Relaxed point defects in N2GaIn (P-4m2)

Each is one defect in a periodic cell, named by the atoms that it adds and removes. Nearby atoms may have rearranged, and its site needn't be the most stable one. Unless it was free, the lattice is the bulk crystal's, which may come from another functional.

N in place of one Ga atom (Ga31In32N65, charge +1, atomic moments summing to 0.8 μB), loosely relaxed in r2SCAN:
128
Lattice="6.6857 6.6857 0 -6.6857 6.6857 0 0 0 19.1322" pbc="T T T"
N 3.296 6.659 0.013
N 3.294 10.044 0.014
Ga -3.391 5.029 1.043
Ga 3.295 4.99 1.044
Ga -3.38 8.351 1.04
Ga -0.022 1.665 1.054
Ga -0.029 5.003 1.052
Ga -0.027 8.351 1.056
Ga 3.315 8.351 1.055
Ga -0.028 11.699 1.053
N 1.649 1.666 2.106
N -1.709 5.02 2.092
N 1.637 4.998 2.111
N 4.977 4.998 2.093
N -1.708 8.351 2.092
N 1.64 8.351 2.11
N 4.992 8.351 2.103
N 1.637 11.706 2.111
Ga -1.696 3.341 3.167
Ga 1.651 3.332 3.179
Ga -5.034 6.686 3.18
Ga -1.692 6.684 3.173
Ga 1.652 6.677 3.173
Ga 4.99 6.677 3.168
Ga -1.693 10.019 3.172
Ga 1.652 10.026 3.172
N -0.023 3.337 4.222
N 3.325 3.336 4.226
N -3.361 6.684 4.227
N -0.021 6.682 4.224
N 3.322 6.681 4.222
N 6.663 6.683 4.224
N -0.021 10.023 4.223
N 3.323 10.025 4.221
In -0.015 1.668 5.572
In -3.351 5.009 5.565
In -0.01 5.009 5.566
In 3.334 5.01 5.565
In -3.352 8.354 5.573
In -0.009 8.354 5.57
In 3.329 8.354 5.565
In -0.009 11.696 5.566
N 1.664 1.669 6.909
N -1.68 5.01 6.898
N 1.664 5.016 6.899
N 5.006 5.011 6.897
N -1.68 8.352 6.909
N 1.662 8.353 6.909
N 4.998 8.352 6.901
N 1.664 11.693 6.899
In -1.673 3.339 8.227
In 1.684 3.349 8.232
In -5 6.675 8.233
In -1.658 6.675 8.231
In 1.68 6.68 8.239
In 5.016 6.68 8.227
In -1.66 10.031 8.23
In 1.678 10.028 8.238
N -3.336 3.337 9.584
N 0.005 3.342 9.557
N 3.362 3.365 9.582
N -6.679 6.679 9.558
N -3.323 6.653 9.582
N 0.007 6.674 9.582
N 3.353 6.682 9.585
N 0.005 10.033 9.582
In 0.008 1.668 10.871
In -3.295 4.989 10.932
In 0.028 4.995 10.901
In 3.391 5.028 10.932
In -3.305 8.352 10.866
In 0.02 8.353 10.897
In 3.356 8.353 10.912
In 0.026 11.711 10.901
N -1.64 1.667 12.236
N -4.986 8.351 12.183
N -1.654 8.352 12.243
N -1.606 4.93 12.305
N -4.996 5.025 12.256
N 1.691 4.993 12.256
N 5.078 5.09 12.306
N 1.681 8.352 12.251
In 1.731 3.299 13.529
In -4.956 6.717 13.531
In -1.635 6.66 13.549
In -1.637 10.044 13.548
In 1.7 6.675 13.571
In 1.701 10.029 13.571
In -1.618 3.246 13.652
In 5.069 6.774 13.654
N -3.322 3.331 14.914
N 0.016 6.616 14.912
N -3.317 6.667 14.886
N 3.363 6.688 14.915
N -3.318 10.037 14.886
N 0.015 10.082 14.91
N 0.156 0.424 15.068
N 0.156 2.908 15.071
N 0.394 1.669 15.747
Ga -3.336 5 15.944
Ga 3.349 5.019 15.945
Ga -3.306 8.352 15.865
Ga 0.006 4.977 16.04
Ga -0.015 8.35 15.954
Ga 3.324 8.352 16
Ga 0.006 11.717 16.039
N 1.475 1.667 16.735
N -1.679 4.984 17.008
N 1.677 5.011 17
N 5.007 5.033 17.008
N -1.703 8.351 16.987
N 1.618 8.352 17.009
N 1.677 11.693 16.999
N 4.854 8.352 17.103
Ga 1.584 3.343 18.017
Ga -5.102 6.676 18.016
Ga -1.717 3.289 18.067
Ga -1.698 6.679 18.058
Ga 1.65 6.692 18.083
Ga 4.971 6.729 18.066
Ga -1.698 10.023 18.058
Ga 1.648 10.012 18.083
N -0.03 3.331 19.11
N 3.273 3.306 19.054
N -3.414 6.712 19.053
N -0.036 6.676 19.116
N 6.656 6.686 19.11
N -0.037 10.026 19.117

N in place of one Ga atom (Ga31In32N65, charge +3, atomic moments summing to 0.7 μB), loosely relaxed in r2SCAN:
128
Lattice="6.6857 6.6857 0 -6.6857 6.6857 0 0 0 19.1322" pbc="T T T"
N 3.316 6.673 0.006
N 3.317 10.032 0.005
Ga -0.013 1.667 1.065
Ga -3.373 5.031 1.066
Ga -0.014 5.016 1.071
Ga 3.309 4.987 1.065
Ga -3.377 8.352 1.057
Ga -0.019 8.353 1.072
Ga 3.326 8.353 1.084
Ga -0.015 11.688 1.071
N 1.65 1.667 2.101
N -1.694 5.018 2.088
N 1.65 5.002 2.105
N 4.989 5 2.088
N -1.702 8.352 2.086
N 1.651 8.353 2.105
N 5.003 8.352 2.099
N 1.651 11.703 2.104
Ga -1.685 3.341 3.178
Ga 1.658 3.333 3.189
Ga -5.028 6.687 3.188
Ga -1.687 6.687 3.181
Ga 1.657 6.68 3.182
Ga 4.999 6.677 3.178
Ga -1.688 10.018 3.181
Ga 1.658 10.026 3.182
N -0.017 3.339 4.221
N 3.329 3.336 4.222
N -3.356 6.683 4.221
N -0.016 6.683 4.218
N 3.329 6.681 4.217
N 6.668 6.679 4.22
N -0.016 10.023 4.217
N 3.33 10.025 4.217
In -0.009 1.666 5.568
In -3.354 5.01 5.565
In -0.012 5.012 5.566
In 3.331 5.01 5.565
In -3.351 8.352 5.572
In -0.011 8.353 5.569
In 3.33 8.353 5.564
In -0.012 11.694 5.566
N 1.664 1.665 6.907
N -1.683 5.012 6.899
N 1.661 5.013 6.899
N 5.001 5.007 6.899
N -1.68 8.352 6.909
N 1.662 8.353 6.905
N 5.002 8.351 6.899
N 1.661 11.691 6.898
In -1.678 3.339 8.218
In 1.678 3.343 8.223
In -5.008 6.673 8.224
In -1.671 6.677 8.228
In 1.667 6.68 8.229
In 5.008 6.679 8.219
In -1.671 10.027 8.228
In 1.667 10.025 8.229
N -0.001 3.343 9.557
N 3.348 3.359 9.588
N -3.338 6.659 9.589
N -0.003 6.675 9.585
N 3.341 6.677 9.579
N -0.003 10.027 9.584
N 3.342 10.025 9.579
N -0.001 13.359 9.558
In 0.002 1.666 10.848
In -3.309 4.99 10.91
In 0.01 4.996 10.886
In 3.378 5.027 10.911
In -3.318 8.352 10.861
In 0.005 8.352 10.891
In 3.341 8.352 10.884
In 0.011 11.705 10.885
N -1.647 1.664 12.216
N -5.016 8.352 12.213
N -1.674 8.352 12.25
N 1.676 8.352 12.245
N -1.623 4.94 12.3
N -5.013 5.016 12.255
N 1.672 5.001 12.257
N 5.063 5.077 12.299
In 1.75 3.318 13.499
In -4.936 6.698 13.497
In -1.64 6.66 13.532
In 1.694 6.681 13.549
In -1.639 10.044 13.533
In 1.693 10.024 13.55
In -1.633 3.251 13.593
In 5.055 6.764 13.594
N -3.307 3.328 14.906
N 3.346 3.346 14.897
N -3.338 6.673 14.895
N 0.011 6.654 14.899
N 3.378 6.692 14.905
N 0.012 10.065 14.901
N 0.138 0.451 15.136
N 0.138 2.846 15.135
N 0.51 1.655 15.684
Ga -3.335 4.996 15.939
Ga 3.351 5.025 15.939
Ga -3.254 8.352 15.852
Ga -0.018 8.359 15.943
Ga 3.242 8.352 15.943
Ga 0.015 5.113 16.082
Ga 0.021 11.62 16.075
N 1.447 1.658 16.738
N -1.674 5.001 16.997
N 1.687 5.036 17
N 5.013 5.02 16.996
N -1.692 8.353 16.992
N 1.61 8.353 17.011
N 1.691 11.668 17.004
N 4.712 8.352 17.205
Ga 1.605 3.385 18.035
Ga -5.078 6.631 18.041
Ga -1.692 3.37 18.11
Ga 4.993 6.648 18.111
Ga -1.696 6.697 18.081
Ga 1.658 6.709 18.107
Ga -1.696 10.012 18.079
Ga 1.657 9.998 18.106
N -0.013 3.335 19.1
N 3.282 3.309 19.054
N -3.402 6.709 19.057
N -0.028 6.681 19.112
N 6.672 6.684 19.102
N -0.029 10.024 19.112

N in place of one In atom (Ga32In31N65, charge +2), loosely relaxed in r2SCAN:
128
Lattice="6.6857 6.6857 0 -6.6857 6.6857 0 0 0 19.1322" pbc="T T T"
Ga -0.003 1.668 1.058
Ga -3.346 5.012 1.063
Ga -0.003 5.015 1.06
Ga 3.34 5.012 1.063
Ga -3.347 8.355 1.062
Ga -0.003 8.355 1.061
Ga 3.341 8.355 1.061
Ga -0.003 11.696 1.063
N -1.674 5.008 2.117
N 1.668 5.008 2.117
N -5.018 8.346 2.118
N -1.676 8.346 2.118
N 1.669 8.346 2.118
N 5.011 8.346 2.118
N -1.676 11.691 2.12
N 1.669 11.691 2.121
Ga -1.673 3.334 3.177
Ga 1.667 3.334 3.178
Ga -5.015 6.673 3.185
Ga -1.672 6.675 3.185
Ga 1.666 6.675 3.185
Ga 5.009 6.673 3.185
Ga -1.676 10.017 3.182
Ga 1.67 10.017 3.183
N -0.003 3.334 4.235
N -3.353 10.006 4.236
N -0.003 10.004 4.233
N 3.347 10.007 4.236
N -0.004 13.353 4.236
N -3.339 6.661 4.252
N -0.003 6.665 4.252
N 3.332 6.662 4.252
In -0.005 1.656 5.554
In -3.323 4.98 5.582
In -0.005 4.991 5.584
In 3.315 4.98 5.581
In -3.341 8.339 5.575
In -0.004 8.343 5.581
In 3.332 8.339 5.576
In -0.004 11.675 5.565
N -5.033 8.32 6.909
N -1.676 8.317 6.928
N 1.666 8.319 6.929
N 5.023 8.318 6.91
N -1.694 11.644 6.88
N 1.684 11.646 6.88
N -1.641 4.944 6.977
N 1.633 4.949 6.974
In 1.694 3.246 8.247
In -5.071 6.621 8.224
In 5.06 6.619 8.225
In -1.66 10.008 8.238
In 1.65 10.01 8.238
In -1.701 3.241 8.254
In -1.688 6.652 8.254
In 1.676 6.655 8.255
N -0.006 0.038 9.507
N -3.326 3.377 9.572
N 3.315 3.377 9.571
N -0.006 6.574 9.606
N -3.375 6.698 9.562
N 3.363 6.698 9.562
N -0.005 10 9.599
N -0.008 2.87 10.261
In -3.529 8.375 10.83
In 3.514 8.375 10.831
In -0.006 11.817 10.816
In -3.361 5.049 10.893
In 3.349 5.048 10.893
In -0.007 8.333 10.902
In -0.005 5.007 11.008
N -0.007 2.142 11.384
N -1.193 1.804 12.013
N 1.176 1.803 12.011
N -5.039 5.075 12.209
N 5.027 5.076 12.209
N -1.808 8.379 12.166
N 1.793 8.377 12.167
N -1.707 5.022 12.257
N 1.695 5.02 12.258
In -5.091 6.707 13.539
In 5.079 6.708 13.539
In -1.679 10.059 13.514
In 1.666 10.058 13.515
In -1.661 3.416 13.619
In 1.649 3.415 13.619
In -1.703 6.74 13.553
In 1.692 6.739 13.554
N -3.396 6.724 14.847
N 3.385 6.723 14.847
N -0.006 0.031 14.914
N -0.006 3.349 14.923
N -0.006 6.705 14.855
N -3.34 10.027 14.867
N -0.006 10.037 14.851
N 3.329 10.028 14.868
Ga -3.365 5.035 15.939
Ga 3.354 5.033 15.939
Ga -0.005 8.373 15.936
Ga -0.005 11.695 15.946
Ga -0.005 1.681 15.996
Ga -0.007 5.054 15.962
Ga -3.352 8.367 15.953
Ga 3.343 8.367 15.952
N 1.673 1.681 17.012
N -1.689 5.032 16.983
N 1.677 5.032 16.983
N 5.012 5.016 16.991
N -1.677 8.362 16.988
N 1.667 8.362 16.987
N 5.003 8.366 17.011
N 1.663 11.702 16.991
Ga -1.681 3.354 18.073
Ga 1.673 3.353 18.073
Ga -5.017 6.687 18.075
Ga -1.678 6.696 18.072
Ga 1.67 6.696 18.072
Ga 5.008 6.687 18.075
Ga -1.676 10.029 18.071
Ga 1.668 10.029 18.07
N -0.004 3.349 19.118
N 3.341 3.344 19.124
N -3.347 6.683 19.124
N -0.004 6.685 19.118
N 3.339 6.683 19.124
N 6.681 6.68 19.121
N -0.004 10.027 19.12
N 3.336 10.03 19.124

N in place of one In atom (Ga32In31N65, charge -2), loosely relaxed in r2SCAN:
128
Lattice="6.6857 6.6857 0 -6.6857 6.6857 0 0 0 19.1322" pbc="T T T"
N 0.005 0.005 0.014
N -3.34 3.341 0.014
N 0.005 3.337 0.014
N -3.339 6.686 0.012
N 0.005 6.684 0.017
N 3.346 6.688 0.014
N -3.338 10.028 0.012
N 0.005 10.03 0.017
Ga 0.005 1.671 1.068
Ga -3.34 5.014 1.062
Ga 0.003 5.01 1.061
Ga 3.345 5.014 1.061
Ga -3.34 8.357 1.063
Ga 0.003 8.357 1.063
Ga 3.345 8.357 1.066
Ga 0.003 11.704 1.061
N -1.668 1.672 2.129
N -5.012 5.016 2.124
N -1.668 5.014 2.123
N 1.674 5.012 2.124
N -5.007 8.357 2.133
N -1.668 8.357 2.125
N 1.673 8.357 2.127
N -1.668 11.7 2.123
Ga -1.672 3.345 3.185
Ga 1.678 3.346 3.19
Ga -5.008 6.683 3.189
Ga -1.665 6.685 3.184
Ga 1.667 6.683 3.184
Ga 5.014 6.684 3.185
Ga -1.665 10.03 3.184
Ga 1.667 10.031 3.184
N -3.349 3.349 4.228
N 0.002 3.354 4.23
N -3.331 6.68 4.238
N 0 6.695 4.244
N 3.337 6.68 4.228
N -3.331 10.036 4.239
N 0 10.021 4.244
N 0.002 13.361 4.23
In -0.004 1.672 5.554
In -3.33 5.009 5.59
In 0 5.021 5.589
In 3.356 5.021 5.591
In -3.296 8.358 5.576
In -0.003 8.358 5.617
In 3.28 8.357 5.561
In 0 11.694 5.588
N -4.998 8.358 6.848
N 4.977 8.357 6.823
N -1.658 5.004 6.938
N 1.672 5.04 6.911
N -1.657 11.712 6.938
N 1.672 11.676 6.911
N -1.662 8.358 6.967
N 1.659 8.358 6.963
In -1.747 3.287 8.201
In 1.728 3.337 8.175
In -4.956 6.694 8.175
In 4.941 6.743 8.202
In -1.652 6.668 8.312
In 1.654 6.677 8.314
In -1.653 10.048 8.312
In 1.653 10.039 8.314
N -0.015 0.44 9.496
N -0.018 2.902 9.496
N -3.328 3.338 9.604
N 3.307 3.335 9.58
N -3.377 6.695 9.58
N 3.359 6.692 9.604
N 0.004 6.521 9.669
N 0.002 10.192 9.67
N 0.287 1.672 10.113
In -3.334 5.027 10.937
In 3.352 5.002 10.936
In -0.022 8.356 10.914
In 0.033 4.714 10.965
In -3.502 8.358 10.955
In 3.447 8.357 10.988
In 0.032 11.999 10.965
N 0.937 1.673 11.21
N -1.649 4.981 12.241
N 5.036 5.045 12.241
N -1.745 8.356 12.208
N 1.656 8.356 12.242
N -1.631 1.67 12.3
N 1.699 4.857 12.302
N -4.987 5.171 12.302
In 1.674 6.63 13.538
In 1.674 10.082 13.539
In 1.686 3.071 13.563
In -1.663 3.3 13.586
In -1.684 6.675 13.553
In 5.022 6.727 13.586
In -5 6.956 13.563
In -1.685 10.037 13.554
N 0.01 3.351 14.939
N -6.676 6.676 14.939
N 0.004 6.683 14.898
N 3.324 6.674 14.926
N 0.004 10.029 14.898
N 3.325 10.039 14.926
N -3.309 6.667 14.951
N -3.309 10.046 14.952
Ga 0.007 5.013 15.949
Ga 0.007 8.356 15.939
Ga 3.331 8.356 15.943
Ga 0.007 11.7 15.948
Ga 0.002 1.671 15.958
Ga -3.338 5.015 15.961
Ga 3.347 5.013 15.961
Ga -3.319 8.356 15.957
N -1.661 5.01 17.041
N 1.673 5.017 17.038
N -5.003 8.357 17.031
N -1.65 8.357 17.04
N 1.668 8.357 17.031
N 5.007 8.357 17.027
N -1.66 11.704 17.041
N 1.673 11.696 17.038
Ga -1.668 3.34 18.073
Ga 1.675 3.342 18.071
Ga -5.01 6.686 18.071
Ga -1.664 6.683 18.074
Ga 1.673 6.686 18.075
Ga 5.018 6.688 18.073
Ga -1.664 10.031 18.074
Ga 1.673 10.028 18.075

N in place of one In atom (Ga32In31N65, charge +1, atomic moments summing to 0.7 μB), loosely relaxed in r2SCAN:
128
Lattice="6.6857 6.6857 0 -6.6857 6.6857 0 0 0 19.1322" pbc="T T T"
Ga -0.003 1.672 1.052
Ga -3.345 5.014 1.061
Ga -0.002 5.016 1.059
Ga 3.34 5.014 1.061
Ga -3.349 8.357 1.058
Ga -0.003 8.356 1.055
Ga 3.343 8.357 1.057
Ga -0.002 11.698 1.058
N 1.664 1.666 2.108
N -1.673 5.013 2.111
N 1.667 5.013 2.112
N -1.675 8.354 2.102
N 1.669 8.354 2.102
N 5.016 8.352 2.108
N -1.674 11.695 2.109
N 1.668 11.695 2.109
Ga -1.672 3.337 3.176
Ga 1.668 3.338 3.176
Ga -5.016 6.679 3.179
Ga -1.673 6.687 3.177
Ga 1.668 6.687 3.177
Ga 5.012 6.679 3.178
Ga -1.672 10.022 3.177
Ga 1.667 10.021 3.177
N -0.003 3.343 4.228
N -3.341 6.68 4.225
N -0.003 6.697 4.226
N 3.336 6.681 4.225
N -3.347 10.014 4.218
N -0.002 10.013 4.227
N 3.342 10.014 4.218
N -0.002 13.348 4.223
In -0.002 1.653 5.545
In -3.341 4.998 5.558
In -0.006 5.024 5.559
In 3.33 4.999 5.558
In -3.328 8.352 5.57
In -0.002 8.356 5.589
In 3.323 8.352 5.571
In -0.005 11.679 5.578
N -1.67 5.011 6.902
N 1.659 5.012 6.9
N -5.014 8.331 6.873
N -1.672 8.342 6.929
N 1.667 8.34 6.929
N 5.01 8.332 6.874
N -1.7 11.658 6.879
N 1.688 11.656 6.879
In -1.535 3.305 8.201
In 1.522 3.305 8.198
In -5.054 6.659 8.209
In -1.694 6.665 8.245
In 1.684 6.664 8.246
In 5.045 6.661 8.209
In -1.709 10.025 8.25
In 1.694 10.024 8.25
N -3.223 3.371 9.529
N 3.207 3.372 9.528
N 6.681 6.683 9.472
N -0.005 6.553 9.596
N -3.375 6.705 9.57
N 3.366 6.705 9.57
N -0.007 9.993 9.584
N -0.008 2.854 10.576
In -3.594 8.387 10.832
In 3.578 8.387 10.832
In -0.008 11.809 10.818
In -3.349 5.031 10.873
In 3.333 5.031 10.874
In -0.007 8.322 10.884
In -0.009 5.001 11.019
N -0.008 2.086 11.602
N -1.823 8.367 12.14
N 1.808 8.366 12.141
N -1.222 1.706 12.197
N 1.206 1.707 12.198
N -5.032 5.046 12.198
N 5.017 5.047 12.198
N -1.718 5.011 12.27
N 1.7 5.011 12.27
In -1.711 6.736 13.539
In 1.698 6.736 13.54
In -1.678 10.035 13.499
In 1.666 10.034 13.5
In -1.674 3.402 13.635
In 1.659 3.403 13.635
In -5.088 6.659 13.565
In 5.076 6.658 13.567
N -0.007 6.708 14.847
N -0.007 10.028 14.846
N -0.007 3.353 14.936
N -3.388 6.714 14.86
N 3.375 6.714 14.86
N 6.68 6.686 14.942
N -3.326 10.021 14.878
N 3.313 10.021 14.879
Ga -3.363 5.028 15.943
Ga 3.351 5.025 15.942
Ga -0.005 8.367 15.931
Ga -0.005 1.674 15.992
Ga -0.007 5.055 15.954
Ga -3.348 8.36 15.951
Ga 3.339 8.36 15.951
Ga -0.005 11.68 15.951
N 1.675 1.679 17.009
N -1.686 5.032 16.983
N 1.675 5.031 16.982
N 5.009 5.009 16.995
N -1.673 8.359 16.99
N 1.663 8.359 16.99
N 5.002 8.364 17.009
N 1.666 11.695 16.995
Ga -1.678 3.353 18.068
Ga 1.671 3.353 18.067
Ga -5.016 6.685 18.07
Ga -1.678 6.693 18.069
Ga 1.67 6.693 18.069
Ga 5.009 6.685 18.07
Ga -1.678 10.026 18.069
Ga 1.67 10.025 18.069
N -3.345 3.346 19.119
N 3.338 3.346 19.119
N -0.004 3.35 19.112
N -3.347 6.685 19.119
N -0.004 6.685 19.114
N 3.339 6.685 19.119
N 6.682 6.683 19.114
N -0.004 10.028 19.115

Ga in place of one N atom (Ga33In32N63, charge +2), loosely relaxed in r2SCAN:
128
Lattice="6.6857 6.6857 0 -6.6857 6.6857 0 0 0 19.1322" pbc="T T T"
Ga 0.003 1.669 1.059
Ga -3.341 5.015 1.059
Ga 0.002 5.014 1.056
Ga 3.346 5.015 1.058
Ga -3.341 8.356 1.059
Ga 0.002 8.357 1.056
Ga 3.346 8.356 1.058
Ga 0.003 11.702 1.059
N -1.666 1.671 2.109
N -5.012 5.015 2.11
N -1.667 5.017 2.104
N 1.675 5.018 2.102
N -5.012 8.357 2.11
N -1.667 8.355 2.104
N 1.675 8.354 2.102
N -1.666 11.701 2.109
Ga -1.662 3.348 3.157
Ga 1.681 3.349 3.155
Ga -5.003 6.686 3.164
Ga -1.658 6.686 3.159
Ga 1.674 6.686 3.159
Ga 5.018 6.686 3.162
Ga -1.662 10.024 3.156
Ga 1.681 10.023 3.155
N -3.332 3.342 4.2
N 0.013 3.371 4.208
N -6.681 6.686 4.21
N -3.324 6.686 4.206
N 0.011 6.686 4.224
N 3.344 6.687 4.21
N -3.332 10.03 4.201
N 0.013 10.002 4.208
In 0.028 1.691 5.505
In -3.304 5.013 5.524
In 3.345 5.011 5.523
In -3.304 8.359 5.525
In 3.345 8.362 5.523
In 0.028 11.681 5.504
In 0.026 5.025 5.561
In 0.026 8.347 5.561
N -1.666 1.703 6.837
N -4.978 5.008 6.826
N -4.978 8.366 6.826
N -1.666 11.671 6.837
N -1.646 5.009 6.894
N 1.709 5.035 6.916
N 1.709 8.339 6.916
N -1.646 8.365 6.894
In 1.67 3.311 8.15
In 5.342 6.687 8.059
In -1.681 3.327 8.188
In -5.19 6.687 8.16
In -1.683 6.687 8.189
In 1.795 6.687 8.233
In -1.681 10.046 8.188
In 1.669 10.063 8.15
N 0.008 3.344 9.542
N -3.361 3.396 9.519
N -3.434 6.685 9.483
N 0.059 6.688 9.525
N -3.361 9.975 9.519
N 0.007 10.032 9.542
N 3.618 6.685 9.698
In 3.157 4.83 10.899
In -0.047 5.048 10.874
In -3.318 5.065 10.855
In -3.32 8.305 10.855
In -0.049 8.329 10.874
In 3.155 8.541 10.898
In 0.156 1.839 10.968
Ga 5.146 6.686 10.971
In 0.159 11.54 10.965
N -1.687 5.003 12.222
N 4.928 5.08 12.214
N 4.927 8.292 12.214
N -1.689 8.368 12.222
N -4.933 4.994 12.275
N 1.586 5.003 12.257
N -4.934 8.378 12.276
N 1.584 8.368 12.256
In -1.698 3.354 13.585
In 1.664 3.358 13.634
In -5.005 6.686 13.593
In -1.678 6.686 13.572
In 1.648 6.686 13.582
In -1.698 10.018 13.584
In 1.664 10.013 13.633
In 4.984 6.686 13.779
N -0.029 3.332 14.905
N 3.342 3.35 14.922
N -6.656 6.685 14.936
N -3.339 6.685 14.906
N -0.016 6.685 14.904
N -0.029 10.038 14.905
N 3.341 10.02 14.922
N 3.274 6.685 14.958
Ga 0.002 1.682 16
Ga -3.342 5.019 15.978
Ga -0.015 5.018 15.974
Ga 3.325 5.003 16.01
Ga -3.342 8.351 15.978
Ga -0.015 8.353 15.974
Ga 3.324 8.368 16.01
Ga 0.002 11.689 16
N 1.674 1.674 17.017
N -5.012 5.011 17.017
N -1.677 5.013 17.017
N 1.651 5.007 17.022
N 5.009 5.017 17.019
N -1.676 8.357 17.017
N 1.651 8.363 17.022
N 5.009 8.354 17.019
Ga -1.673 3.345 18.086
Ga 1.668 3.341 18.091
Ga -5.013 6.685 18.083
Ga -1.674 6.686 18.084
Ga 1.663 6.686 18.084
Ga 5.014 6.685 18.089
Ga -1.673 10.026 18.086
Ga 1.668 10.03 18.09
N -0.003 3.339 19.13
N 3.342 3.343 19.129
N -6.684 6.686 19.127
N -3.345 6.686 19.127
N -0.004 6.686 19.127
N 3.34 6.686 19.124
N -0.003 10.032 19.13
N 3.342 10.028 19.129

Ga in place of one N atom (Ga33In32N63, charge +4), relaxed in r2SCAN:
128
Lattice="6.6857 6.6857 0 -6.6857 6.6857 0 0 0 19.1322" pbc="T T T"
N -3.343 3.343 -0.001
N 0.002 3.342 -0.001
N 3.343 3.343 -0.001
N -6.679 6.686 -0.002
N 0.002 10.029 -0.001
Ga 0.004 1.673 1.053
Ga -3.341 5.015 1.053
Ga 0.002 5.016 1.053
Ga 3.343 5.014 1.052
Ga -3.341 8.357 1.053
Ga 0.002 8.356 1.052
Ga 3.343 8.358 1.052
Ga 0.004 11.699 1.053
N -1.669 1.675 2.108
N 1.674 1.673 2.112
N -5.012 5.013 2.112
N -1.669 5.018 2.11
N 1.674 5.017 2.11
N -1.669 8.354 2.11
N 1.674 8.355 2.11
N -1.669 11.697 2.108
Ga -1.664 3.35 3.143
Ga 1.674 3.347 3.142
Ga -5.008 6.686 3.145
Ga 1.671 6.686 3.149
Ga 5.016 6.686 3.135
Ga -1.665 10.023 3.143
Ga 1.674 10.025 3.142
Ga -1.663 6.686 3.153
N -3.339 3.345 4.212
N 0.007 3.363 4.215
N -3.341 6.687 4.216
N 0.007 6.686 4.223
N 3.352 6.687 4.211
N 6.683 6.687 4.203
N -3.339 10.028 4.211
N 0.006 10.01 4.214
In 0.003 1.68 5.486
In -3.317 5.012 5.513
In 0.013 5.024 5.542
In 3.339 5.012 5.504
In 0.013 8.349 5.541
In -3.317 8.361 5.513
In 3.338 8.361 5.504
In 0.004 11.693 5.485
N -1.654 1.707 6.874
N 1.654 1.681 6.861
N -1.666 5.015 6.889
N 1.707 5.035 6.9
N 1.706 8.338 6.9
N -1.666 8.358 6.889
N -1.654 11.666 6.873
N 1.654 11.692 6.86
In 4.975 6.686 8.035
In -4.878 6.687 8.076
In 1.671 3.346 8.161
In -1.683 3.358 8.205
In -1.635 6.687 8.188
In 1.696 6.687 8.216
In -1.682 10.015 8.204
In 1.671 10.028 8.161
N -3.365 3.408 9.526
N 0.009 3.384 9.531
N -3.367 6.686 9.537
N -3.364 9.965 9.525
N 0.009 9.988 9.531
N 0.037 6.686 9.553
N 3.497 6.686 9.712
Ga 5.141 6.686 10.834
In 3.142 4.815 10.912
In -3.309 5.051 10.897
In -0.042 5.057 10.909
In -3.309 8.321 10.897
In -0.043 8.315 10.909
In 3.142 8.557 10.912
In 0.183 1.908 10.963
In 0.183 11.466 10.962
N 4.989 5.135 12.105
N 4.99 8.236 12.105
N -1.681 4.994 12.244
N -1.681 8.377 12.244
N -4.943 5.005 12.28
N 1.595 4.996 12.277
N -4.943 8.366 12.28
N 1.595 8.375 12.277
In -1.676 3.34 13.592
In -5.005 6.686 13.618
In -1.674 6.686 13.602
In 1.657 6.686 13.605
In -1.676 10.032 13.592
In 1.672 3.349 13.66
In 5.005 6.686 13.737
In 1.672 10.022 13.659
N -3.323 3.325 14.913
N -0.024 3.323 14.909
N -6.664 6.685 14.932
N -3.337 6.685 14.915
N -0.008 6.685 14.912
N 3.307 6.685 14.935
N -3.323 10.046 14.913
N -0.024 10.048 14.909
Ga 0.001 1.675 16.01
Ga -3.333 5.017 15.989
Ga -0.011 5.017 15.985
Ga 3.339 5.011 16.013
Ga -3.333 8.353 15.989
Ga -0.011 8.353 15.986
Ga 3.339 8.359 16.013
Ga 0.001 11.696 16.01
N -5.008 5.009 17.014
N -1.671 5.012 17.021
N 1.662 5.009 17.015
N 5.014 5.018 17.028
N -5.008 8.361 17.014
N -1.671 8.359 17.021
N 1.662 8.363 17.015
N 5.014 8.352 17.028
Ga -1.67 3.344 18.091
Ga 1.672 3.342 18.089
Ga -5.007 6.686 18.084
Ga -1.671 6.686 18.087
Ga 1.666 6.686 18.084
Ga 5.016 6.686 18.098
Ga -1.67 10.027 18.091
Ga 1.672 10.029 18.089
N -3.342 6.686 19.13
N 0 6.686 19.13
N 3.339 6.686 19.129
